Relaxed structures: amorphous Y37Al36Hf27 oxynitride with 15% N

A learned potential made each cell by melting and quenching, and DFT then relaxed it at 0 K.

A cell of the glass, with its volume free (Al14Hf11N9O52Y15), relaxed in r2SCAN+rVV10:
101
Lattice="10.9707 0 0 0 10.9707 0 0 0 10.9707" pbc="T T T"
Y 1.589 3.975 0.161
Y 3.645 9.813 0.18
Y 5.956 4.603 0.406
Hf 7.076 10.507 0.373
O 10.538 4.963 0.505
O 7.142 8.328 0.536
O 0.36 2.13 0.607
O 1.796 8.967 0.91
O 3.661 4.153 1.026
O 8.438 1.043 1.082
O 10.302 7.659 1.099
Y 9.408 3.215 1.375
Al 8.677 8.161 1.445
O 1.707 5.994 1.491
O 5.636 2.689 1.561
O 3.285 1.008 1.699
N 5.413 10.183 1.707
O 4.883 6.557 1.944
O 10.665 10.54 1.869
Al 0.007 6.218 2.046
Al 3.863 2.701 2.104
Al 0.726 9.072 2.285
O 8.134 9.652 2.281
O 7.607 4.274 2.456
Y 1.206 1.195 2.566
Hf 3.371 5.504 2.65
Y 6.117 8.258 2.689
O 8.139 7.057 2.775
Al 4.46 0.211 2.862
Hf 8.99 0.372 2.996
O 2.275 3.296 2.977
O 10.204 4.896 2.983
O 10.166 2.078 3.174
O 0.368 7.606 3.293
O 1.835 10.041 3.272
Hf 6.29 3.046 3.406
O 4.657 1.777 3.694
O 4.681 4.267 3.729
Hf 8.464 5.457 3.899
O 7.506 1.485 4.052
O 2.766 6.238 4.44
O 4.113 10.466 4.517
O 9.698 10.459 4.67
Y 0.142 3.47 4.817
O 6.396 9.004 4.756
Al 2.357 10.565 4.83
N 1.551 1.3 4.94
O 7.242 3.943 5.149
Y 3.3 2.636 5.341
O 9.962 5.255 5.378
Y 0.991 7.637 5.374
O 7.692 6.54 5.565
Al 5.418 10.103 5.666
Y 8.311 9.143 5.875
Al 3.04 5.553 6.03
Hf -0.001 0.248 6.142
Hf 7.725 2.03 6.099
N 1.473 9.694 6.129
N 9.734 2.167 6.258
N 1.832 4.208 6.351
O 6.614 0.263 6.458
Al 9.292 6.308 6.567
N 10.121 7.867 6.613
O 4.558 4.696 6.731
Hf 6.661 5.258 6.85
O 2.715 6.987 7.03
O 4.6 9.681 7.153
O 9.528 10.473 7.325
N 4.054 1.837 7.407
N 6.823 3.069 7.74
O 8.388 5.432 7.753
O 0.77 1.21 7.974
Al 10.298 2.316 8.014
Al 4.961 3.3 8.009
O 5.795 6.728 8.017
O 7.817 8.518 7.998
Y 2.569 9.206 8.005
Al 1.371 4.271 8.151
Hf 5.155 0.215 8.416
Al 2.51 1.504 8.484
O 10.658 3.95 8.503
Hf 9.818 8.833 8.519
Y 3.817 6.145 8.813
O 9.223 1.691 9.237
O 2.203 3.061 9.2
N 3.29 0.051 9.297
O 0.605 9.442 9.338
Al 7.579 2.342 9.388
O 1.764 5.534 9.386
O 10.149 7.083 9.401
Hf 6.721 7.873 9.445
O 4.895 4.296 9.452
O 6.514 1.007 9.831
Y 9.16 5.236 9.758
O 3.263 7.965 9.793
O 5.686 9.605 9.843
O 7.19 6.125 10.32
O 8.815 9.798 10.27
Y 1.07 7.423 10.507
Y 10.437 0.269 10.598
O 7.856 3.548 10.643

A cell of the glass, with its volume free (Al15Hf10N9O50Y14), relaxed in r2SCAN+rVV10:
98
Lattice="10.7142 0 0 0 10.7142 0 0 0 10.7142" pbc="T T T"
Al 1.784 9.174 -0.001
O 7.613 4.217 0.194
O 9.025 7.098 0.157
O 0.205 4.737 0.323
O 3.462 8.755 0.272
Hf 7.205 10.405 0.279
O 6.164 6.663 0.57
O 0.93 7.969 0.974
Y 2.763 6.68 1.409
Y 10.351 0.803 1.548
Al 4.146 9.601 1.639
O 3.458 0.45 1.678
Y 5.715 3.484 1.696
O 1.404 2.31 1.786
O 5.885 9.56 1.781
N 8.571 9.984 1.788
Y 9.683 7.892 2.132
O 6.808 1.448 2.236
Hf 0.378 4.174 2.192
O 9.569 2.773 2.307
O 2.228 4.911 2.484
O 4.719 5.48 2.57
O 10.005 5.797 2.575
Y 5.91 7.28 2.722
O 3.685 8.307 2.845
Al 8.094 2.36 3.112
O 0.639 10.456 3.195
O 7.225 3.844 3.31
Hf 7.23 10.483 3.318
Y 2.516 1.305 3.402
O 7.932 7.124 3.391
Al 3.583 4.514 3.536
N 4.219 2.824 3.568
Y 8.716 5.154 4.157
N 8.63 1.01 4.259
O 0.433 4.318 4.406
O 6.382 8.89 4.372
O 1.213 7.007 4.602
Hf 2.664 8.442 4.654
O 9.265 8.834 4.88
O 3.517 10.374 4.864
Hf 10.249 10.612 4.946
O 5.939 0.768 4.978
O 3.246 5.114 5.14
Al 4.929 2.321 5.193
Al 7.735 7.71 5.199
O 0.963 1.5 5.251
O 6.75 6.148 5.504
Al 0.113 3.051 5.598
Al 1.551 5.36 5.613
O 9.11 3.427 5.86
O 9.149 6.488 5.918
N 4.03 7.852 5.957
N 1.177 9.45 6.038
Hf 5.377 9.712 5.98
O 5.967 3.267 6.296
Hf 0.008 7.714 6.267
Y 7.752 1.651 6.38
O 3.543 1.983 6.365
Y 4.92 5.608 6.495
Hf 2.416 0.276 6.57
O 1.252 3.827 6.674
O 7.113 8.707 6.696
O 9.567 0.486 6.852
N 1.432 6.537 7.178
Y 8.254 4.984 7.382
O 6.025 0.417 7.542
Al 2.421 2.953 7.617
O 3.803 9.801 7.637
O 3.864 3.986 7.935
Hf 2.917 7.752 7.863
O 9.859 8.263 8.049
O 1.652 1.275 8.106
O 7.659 3.035 8.318
Hf 7.885 8.453 8.516
Y 5.484 2.563 8.603
N 4.327 6.495 8.64
O 9.968 4.861 8.655
Y 10.584 10.521 8.652
N 7.257 6.508 8.824
Al 5.04 10.328 8.817
O 1.495 8.747 9.047
O 1.879 3.47 9.332
Al 3.422 4.882 9.441
O 4.313 0.963 9.599
Al 0.139 3.703 9.641
Y 0.212 6.666 9.645
Al 5.65 7.232 9.645
N 6.11 9.082 9.613
O 8.678 10.054 9.643
O 9.885 2.243 10.017
Al 8.187 2.802 9.994
O 2.314 6.056 10.167
O 6.962 1.581 10.352
O 4.346 3.703 10.541
Al 7.705 5.958 10.579
O 1.06 0.061 10.704
Y 2.66 1.772 10.703

A cell of the glass, with its volume free (Al14Hf11N9O52Y15), relaxed in r2SCAN+rVV10:
101
Lattice="10.7881 0 0 0 10.7881 0 0 0 10.7881" pbc="T T T"
O 8.316 1.827 0.406
Hf 9.162 10.007 0.387
Y 1.7 2.176 0.494
Y 9.113 4.095 0.491
Hf 5.067 4.045 0.551
O 0.498 3.841 0.809
Hf 5.81 7.042 0.84
Y 5.774 10.727 0.937
N 10.641 0.451 1.022
O 9.915 8.271 0.99
Al 8.761 6.996 1.172
O 6.907 3.991 1.26
O 1.879 5.995 1.526
N 2.245 9.106 1.509
O 3.391 3.452 1.567
N 4.927 5.616 2.015
O 9.812 5.859 1.972
O 7.905 10.308 1.997
O 7.369 7.198 2.205
O 5.266 8.82 2.244
O 2.215 1.162 2.411
Hf 9.011 1.362 2.351
Al 1.071 10.59 2.352
Y 0.726 7.574 2.537
O 9.318 3.302 2.671
Hf 3.036 5.013 2.818
Al 3.581 8.835 2.798
O 5.172 1.317 2.857
Al 10.303 4.68 3.206
Y 6.903 5.042 3.213
O 10.556 0.921 3.573
Al 3.522 1.027 3.561
O 0.771 9.443 3.726
O 3.263 7.416 3.824
Y 6.902 8.725 3.809
N 1.182 4.368 3.94
O 3.462 10.124 3.974
O 7.887 0.971 4.116
Al 6.307 1.744 4.133
O 8.942 8.458 4.313
O 9.031 5.177 4.394
O 6.454 6.633 4.597
O 0.704 6.869 4.693
O 3.773 4.99 4.82
Y 0.574 2.428 4.937
N 6.669 3.405 4.904
O 3.046 1.937 5.041
Y 9.865 10.221 5.048
Hf 4.701 6.808 5.486
Y 1.999 8.794 5.497
O 5.678 0.969 5.63
Al 8.262 4.126 5.6
O 5.432 8.762 5.593
Y 9.571 6.953 5.71
Hf 1.743 5.353 5.811
N 9.285 2.72 6.193
O 0.933 0.629 6.345
Y 4.776 3.42 6.415
Al 5.041 10.264 6.395
Al 2.688 1.007 6.544
O 2.839 6.993 6.514
O 8.18 10.384 6.466
Hf 7.633 1.601 6.558
O 3.312 10.196 6.609
O 10.715 8.781 6.681
O 1.108 3.535 6.77
O 8.394 5.338 6.928
O 5.277 5.802 7.177
O 0.268 5.986 7.177
O 3.095 4.586 7.377
O 6.457 2.708 7.797
N 3.47 1.957 7.905
Y 10.088 4.113 7.996
N 5.652 10.459 8.158
Al 2.202 3.249 8.274
Hf 7.736 9.818 8.343
Y 0.052 0.365 8.367
O 6.88 7.971 8.355
O 8.416 1.094 8.511
Y 7.003 5.692 8.622
O 3.819 8.087 8.563
Hf 3.579 6.06 8.675
Y 0.246 7.651 8.737
Al 5.356 8.754 8.85
Al 4.62 1.05 9.014
O 0.78 2.31 9.071
O 9.544 9.378 9.194
O 1.362 9.629 9.197
O 8.228 3.821 9.329
Al 7.418 2.225 9.558
O 2.459 4.318 9.763
O 10.466 5.617 9.848
O 2.024 6.922 9.863
N 5.123 5.637 10.023
O 5.681 2.018 10.227
Hf 2.854 9.081 10.34
O 7.29 10.132 10.302
O 3.73 0.201 10.367
O 5.046 8.674 10.61
Al 1.256 5.311 10.741
O 7.721 6.488 10.652

A cell of the glass, with its volume free (Al14Hf11N9O52Y15), relaxed in r2SCAN+rVV10:
101
Lattice="10.8649 0 0 0 10.8649 0 0 0 10.8649" pbc="T T T"
Hf 6.083 5.295 0.012
N 6.825 3.346 0.052
O 8.298 8.603 0.233
Al 0.184 5.011 0.37
O 2.85 7.182 0.468
Hf 6.195 1.376 0.572
Al 8.642 6.934 0.715
Y 4.596 8.582 0.808
Y 8.864 2.917 0.922
O 10.442 6.665 0.861
O 1.949 1.767 1.136
O 2.606 9.806 1.307
Hf 8.612 10.23 1.269
Al 2.892 5.598 1.379
O 10.601 10.167 1.371
O 5.393 10.518 1.371
O 4.644 2.236 1.63
Y 1.136 8.203 1.715
O 10.701 4.217 1.891
N 4.939 5.247 1.964
O 7.606 6.574 2.151
O 7.454 1.212 2.322
O 2.734 3.99 2.281
Y 3.559 0.467 2.537
Hf 1.044 2.738 2.748
O 8.135 4.082 2.735
O 9.931 1.916 2.845
Al 4.366 3.462 2.864
Al 6.664 5.091 2.944
O 2.452 6.638 2.873
O 5.244 8.159 3.149
O 8.533 9.4 3.132
O 1.471 0.96 3.603
O 0.49 8.63 3.649
O 5.933 3.57 3.807
Hf 7.779 2.316 3.918
Y 9.964 5.131 3.893
Hf 4.161 6.361 3.898
Hf 7.361 7.953 3.875
Y 10.434 10.679 3.864
O 3.805 2.323 4.187
O 6.237 6.045 4.448
O 0.905 3.809 4.471
O 3.613 10.282 4.492
Al 4.855 9.089 4.717
O 8.633 6.656 4.84
O 8.665 3.814 5.202
O 3.325 5.07 5.218
O 8.881 1.01 5.284
O 6.399 1.642 5.317
O 3.863 7.734 5.326
N 6.58 9.244 5.282
Y 1.667 8.304 5.355
Al 5.05 2.834 5.47
Y 2.445 1.038 5.576
O 0.564 6.287 5.625
O 0.718 10.321 5.695
Al 1.544 4.774 5.887
Hf 7.495 5.503 6.258
Hf 7.11 10.862 6.361
O 5.896 4.081 6.536
Hf 9.515 2.573 6.655
O 3.835 2.408 6.824
O 10.847 4.096 6.838
Al 10.53 6.718 7.147
O 0.348 1.567 7.201
O 5.35 0.315 7.28
Y 4.313 5.641 7.28
O 6.261 6.621 7.32
O 0.413 8.296 7.3
O 8.816 6.582 7.504
N 2.735 10.634 7.55
O 2.232 4.996 7.604
Hf 0.709 10.304 7.719
O 8.322 4.129 7.805
O 8.243 1.57 7.887
O 3.361 7.537 8.008
Al 3.797 1.221 8.171
N 7.485 9.964 8.343
Al 3.291 9.197 8.542
Y 6.461 3.044 8.588
Y 1.041 3.523 8.659
O 10.813 5.957 8.779
Y 7.214 7.762 8.926
Al 5.833 10.627 8.891
Al 9.163 5.207 8.98
Al 8.657 0.301 9.107
O 10.392 0.005 9.262
O 2.42 1.885 9.277
O 4.896 4.598 9.367
Y 1.881 6.793 9.357
O 1.739 9.177 9.512
O 4.725 9.441 9.506
N 5.133 1.379 9.602
O 10.086 3.926 10.102
N 8.028 5.918 10.204
O 5.727 7.225 10.47
N 1.924 4.807 10.701
Y 1.249 0.108 10.801
N 8.167 0.821 10.765
Y 3.443 3.04 10.801

A cell of the glass, with its volume free (Al15Hf11N10O52Y15), relaxed in r2SCAN+rVV10:
103
Lattice="10.9201 0 0 0 10.9201 0 0 0 10.9201" pbc="T T T"
Hf 2.844 5.504 0.022
O 0.469 0.761 0.178
N 10.15 3.648 0.557
Y 3.382 8.919 0.71
O 8.901 10.228 0.684
O 5.085 10.542 0.777
Y 9.352 1.577 0.863
O 4.023 6.85 0.999
Y 2.443 1.641 1.061
Y 8.929 5.51 1.059
O 1.191 7.936 1.346
Y 6.993 9.544 1.615
Al 5.415 1.354 1.661
O 6.389 2.938 1.654
O 1.867 5.057 1.669
Y 0.123 9.913 1.665
Al 0.421 4.023 1.888
O 2.337 10.46 1.912
N 5.954 5.693 2.264
O 6.891 0.625 2.448
O 0.999 2.557 2.655
Al 4.663 6.869 2.668
O 8.497 7.187 2.665
N 3.969 1.812 2.762
O 9.832 0.714 2.862
O 10.475 5.152 2.942
O 5.296 8.557 2.856
Al 6.288 4.034 2.967
Y 1.031 6.721 3.237
O 7.946 4.583 3.406
Al 7.195 6.261 3.468
O 10.753 8.761 3.572
O 3.218 7.001 3.686
Al 0.16 1.521 3.782
O 7.824 9.366 3.84
Y 3.493 10.83 3.918
Al 9.159 8.207 3.956
O 1.282 0.308 4.339
Y 8.05 0.634 4.322
Al 3.935 2.816 4.326
O 5.578 3.506 4.48
Al 6.211 8.771 4.519
O 5.521 10.406 4.821
O 9.986 2.354 4.991
O 3.157 4.28 5.005
Y 9.452 4.584 4.987
N 6.354 6.963 4.953
Al 2.954 7.603 5.299
O 9.285 7.093 5.363
O 1.156 7.629 5.374
O 3.477 1.58 5.544
O 0.414 5.351 5.644
O 3.001 9.326 5.556
Hf 0.805 9.714 5.607
N 9.857 10.542 5.749
O 7.536 4.864 6.227
Y 5.166 5.006 6.197
O 6.939 9.028 6.38
Al 5.914 10.542 6.529
N 7.461 0.637 6.63
O 3.594 6.713 6.643
Hf 1.996 4.551 6.656
Hf 7.653 7.108 6.721
Hf 10.369 1.531 6.858
Al 8.573 9.972 6.91
Al 2.51 1.586 7.007
O 1.23 0.306 7.056
Hf 10.841 6.981 7.068
N 1.063 2.829 7.231
O 3.698 4.072 7.725
O 1.017 8.697 7.662
O 4.662 10.244 7.684
O 9.389 5.71 7.819
N 8.965 8.406 7.879
O 9.209 2.9 8.065
O 1.135 5.752 8.109
O 6.408 6.208 8.092
Y 3.323 8.424 8.14
Hf 7.753 4.506 8.21
O 9.578 0.279 8.514
Hf 7.678 1.424 8.536
O 3.36 1.486 8.537
N 6.37 3.018 8.467
Al 3.684 3.112 9.25
Y 0.8 10.576 9.184
Y -0.001 4.197 9.363
O 6.932 10.544 9.351
Hf 4.724 0.056 9.617
O 4.797 8.493 9.8
Hf 8.603 9.259 9.765
O 2.831 10.14 9.864
O 2.265 7.216 9.986
O 2.163 3.672 10.163
O 4.593 4.728 10.245
O 7.504 4.953 10.286
Y 5.9 6.685 10.302
O 10.691 8.981 10.273
O 7.691 1.93 10.523
Hf 6.18 3.292 10.583
O 10.537 6.133 10.569
Al 0.629 7.507 10.632
N 4.564 1.955 10.713
O 7.59 7.95 10.852

A cell of the glass, with its volume free (Al14Hf11N9O52Y15), relaxed in r2SCAN+rVV10:
101
Lattice="10.8572 0 0 0 10.8572 0 0 0 10.8572" pbc="T T T"
N 10.666 2.39 0.117
O 7.512 8.584 0.107
Al 9.877 9.79 0.077
O 8.801 5.366 0.227
O 1.407 6.496 0.312
Y 6.311 4.346 0.635
O 0.641 9.617 0.85
O 4.298 6.62 1.115
Al 0.686 7.871 1.106
O 4.684 2.56 1.341
O 9.071 10.638 1.346
Hf 5.211 0.468 1.44
N 2.383 3.914 1.391
Hf 6.025 7.808 1.384
Y 8.822 2.062 1.513
Al 0.718 3.144 1.489
Hf 2.62 5.877 1.983
O 10.193 7.257 2.063
O 6.843 1.166 2.273
O 10.199 3.872 2.424
Hf 8.999 5.691 2.371
N 7.051 6.371 2.447
O 1.94 7.871 2.477
N 5.663 9.495 2.455
O 3.522 0.487 2.555
O 1.257 1.896 2.644
Hf 3.212 2.525 2.824
Y 0.23 10.816 2.841
O 7.353 3.673 2.858
Y 7.757 10.193 3.309
O 9.372 1.18 3.462
O 3.992 5.607 3.5
O 1.334 5.432 3.607
Al 6.714 2.196 3.734
Y 3.465 9.362 3.669
O 9.625 9.221 4.036
O 5.102 2.814 4.13
Y 6.064 5.172 4.153
Y 0.363 7.546 4.156
O 9.684 5.728 4.286
O 1.43 9.945 4.436
Hf 10.796 3.958 4.556
O 2.55 3.275 4.669
N 7.326 0.999 4.987
Hf 2.737 5.34 5.136
Al 9.1 1.61 5.213
O 0.025 2.046 5.277
O 2.318 7.272 5.408
O 4.583 9.154 5.41
O 8.871 3.49 5.517
O 7.411 8.881 5.725
O 3.502 0.798 5.778
Al 9.176 9.149 5.751
O 4.544 4.766 5.944
Hf 4.125 2.627 6.042
O 7.233 5.931 5.966
Y 1.313 0.527 6.205
N 0.868 4.781 6.279
O 10.196 7.731 6.301
Y 5.863 10.742 6.344
Al 8.222 4.643 6.713
Al 6.818 7.507 6.713
N 9.892 10.553 6.68
Al 10.755 6.155 7.039
Y 3.427 8.289 7.027
O 5.562 1.986 7.239
O 5.218 7.097 7.35
O 3.12 3.36 7.686
Al 1.375 3.64 7.682
O 1.923 9.894 7.844
O 9.34 5.487 7.873
O 7.158 4.036 7.954
Al 9.122 0.533 8.097
O 0.765 2.016 8.068
Y 5.208 5.011 8.102
O 4.837 9.739 8.13
O 0.966 6.945 8.158
Y 0.032 8.918 8.191
O 8.896 2.252 8.296
O 7.596 8.031 8.261
N 7.374 0.145 8.407
Hf 6.824 2.173 8.856
O 1.067 4.503 9.208
O 2.957 7.81 9.375
Hf 6.413 9.561 9.384
Al 1.865 6.182 9.478
O 10.277 10.827 9.481
Y 9.646 3.852 9.589
O 3.523 5.442 9.579
Al 0.637 1.351 9.727
O 5.311 3.387 9.706
Y 3.283 10.052 9.67
Hf 8.116 6.941 9.906
N 6.188 6.289 10.123
O 9.944 8.198 10.126
O 2.33 1.103 10.171
Y 3.237 3.171 10.21
Al 4.366 6.991 10.185
O 5.43 0.385 10.324
O 7.708 2.872 10.654
O 4.878 8.732 10.65
